Relaxed structures: Fm-3m YSe(100) on I4/mmm In(101)

3 cells of YSe(100) on 5 of In(101), with [001] along [1-3-1]; the film is strained by −0.1% and −3.6% in the plane and +0.5% along its normal. The learned potential PET-MAD placed the film on the substrate, for up to three pairs of terminations. DFT then relaxed up to 6 Å on each side of the interface, with the rest of the substrate held and the rest of the film rigid, and the same atoms of each slab alone.

The strained slab of Fm-3m YSe(100) alone (15 Se and 15 Y atoms), relaxed in r2SCAN+rVV10:
30
Lattice="4.9605 2.8819 0 -6.614 5.7638 0 0 0 25.6" pbc="T T F"
Se 3.437 2.669 6.684
Se -0.422 3.63 6.684
Se -4.28 4.59 6.684
Y 0.956 1.228 7.247
Y 2.059 5.07 7.247
Y -1.799 6.031 7.247
Y 3.437 2.669 9.674
Y -0.421 3.629 9.674
Y -4.279 4.59 9.674
Se 0.957 1.228 10.018
Se 2.059 5.07 10.018
Se -1.799 6.031 10.018
Y 0.958 1.229 12.807
Se 3.439 2.67 12.807
Se -0.419 3.631 12.807
Se -4.278 4.591 12.807
Y 2.061 5.072 12.807
Y -1.797 6.032 12.807
Se 0.955 1.226 15.599
Se 2.058 5.068 15.599
Se -1.8 6.029 15.599
Y 3.436 2.666 15.779
Y -0.422 3.627 15.779
Y -4.28 4.587 15.779
Y 0.956 1.228 18.332
Y 2.058 5.07 18.332
Y -1.8 6.031 18.332
Se 3.436 2.668 18.776
Se -0.422 3.629 18.776
Se -4.28 4.59 18.776
